Relaxed crystal structures

Fe2O3 (C2/m), relaxed in PBE:
{"group": "C2/m", "cell": {"a": 12.639, "b": 3.033, "c": 5.901, "beta": 104.17}, "sites": [["Fe", "4i", 0.0911, 0, 0.7926], ["Fe", "4i", 0.3441, 0, 0.6847], ["O", "4i", 0.1593, 0, 0.1025], ["O", "4i", 0.502, 0, 0.2599], ["O", "4i", 0.8261, 0, 0.4281]]}

CaFe3O6 (C2/c), relaxed in r2SCAN:
{"group": "C2/c", "cell": {"a": 10.368, "b": 8.79, "c": 5.368, "beta": 105.74}, "sites": [["Ca", "4e", 0, 0.3199, 0.25], ["Fe", "4e", 0, 0.9033, 0.25], ["Fe", "8f", 0.2864, 0.1029, 0.1984], ["O", "8f", 0.0963, 0.0899, 0.1012], ["O", "8f", 0.3748, 0.2764, 0.3333], ["O", "8f", 0.3614, 0.0346, 0.9513]]}

Ca4Fe2Al2O11 (C2), relaxed in r2SCAN:
{"group": "C2", "cell": {"a": 9.235, "b": 5.243, "c": 9.263, "beta": 110.55}, "sites": [["Ca", "2a", 0, 0.4527, 0], ["Ca", "2b", 0, 1, 0.5], ["Ca", "4c", 0.2541, 0.008, 0.2807], ["Fe", "4c", 0.8563, -0.0083, 0.1386], ["Al", "4c", 0.6239, 0.0125, 0.3834], ["O", "4c", 0.7116, 0.0755, 0.232], ["O", "2b", 0, 0.4406, 0.5], ["O", "4c", 0.0059, 0.2243, 0.2237], ["O", "4c", 0.9657, 0.753, 0.2686], ["O", "4c", 0.7282, 0.6881, 0.0331], ["O", "4c", 0.7295, 0.2765, 0.5113]]}

Ca4Fe2Al2O11 (I4/m), relaxed in r2SCAN:
{"group": "I4/m", "cell": {"a": 5.228, "c": 15.048}, "sites": [["Ca", "4c", 0, 0.5, 0], ["Ca", "4d", 0, 0.5, 0.25], ["Fe", "4e", 0, 0, 0.1333], ["Al", "4e", 0, 0, 0.3814], ["O", "4e", 0, 0, 0.2596], ["O", "2b", 0, 0, 0.5], ["O", "16i", 0.2775, 0.2053, 0.1175]]}

Ca2FeO4 (I4/mmm), relaxed in r2SCAN:
{"group": "I4/mmm", "cell": {"a": 3.735, "c": 11.705}, "sites": [["Ca", "4e", 0, 0, 0.3569], ["Fe", "2a", 0, 0, 0], ["O", "4c", 0, 0.5, 0], ["O", "4e", 0, 0, 0.1632]]}

Fe3AlO6 (R-3), relaxed in r2SCAN:
{"group": "R-3", "cell": {"a": 4.952, "c": 27.263}, "sites": [["Fe", "6c", 0, 0, 0.0694], ["Fe", "6c", 0, 0, 0.1776], ["Fe", "6c", 0, 0, 0.4275], ["Al", "6c", 0, 0, 0.3262], ["O", "18f", 0.6943, 0.001, 0.1243], ["O", "18f", 0.3, 0.9863, 0.3721]]}
